Relaxed structures from a DFT study of gaseous Fe(C6H6); name: (benzene)iron

They can include metastable forms and fragments. An ion may have rearranged or come apart. Learned potentials proposed many of the starting structures.

The neutral form of Fe(C6H6) (6 C, 1 Fe and 6 H atoms, triplet), relaxed in ωB97X-D3(BJ):
13
pbc="F F F"
Fe 0.723 0.797 0.851
C 1.122 -0.361 -0.816
C 0.312 0.758 -1.176
C -0.876 1.047 -0.438
C -1.254 0.216 0.661
C -0.443 -0.904 1.021
C 0.745 -1.193 0.283
H 2.043 -0.57 -1.368
H 0.612 1.406 -2.004
H -1.485 1.917 -0.7
H -2.152 0.449 1.238
H -0.72 -1.526 1.876
H 1.375 -2.037 0.571

The anion of Fe(C6H6) (6 C, 1 Fe and 6 H atoms, charge -1, quartet), relaxed in ωB97X-D3(BJ):
13
pbc="F F F"
Fe 0.753 0.82 0.893
C 1.114 -0.371 -0.824
C 0.311 0.754 -1.18
C -0.877 1.045 -0.444
C -1.263 0.209 0.648
C -0.46 -0.916 1.004
C 0.729 -1.206 0.268
H 2.047 -0.568 -1.359
H 0.629 1.418 -1.988
H -1.469 1.931 -0.69
H -2.149 0.457 1.238
H -0.731 -1.529 1.868
H 1.366 -2.042 0.568
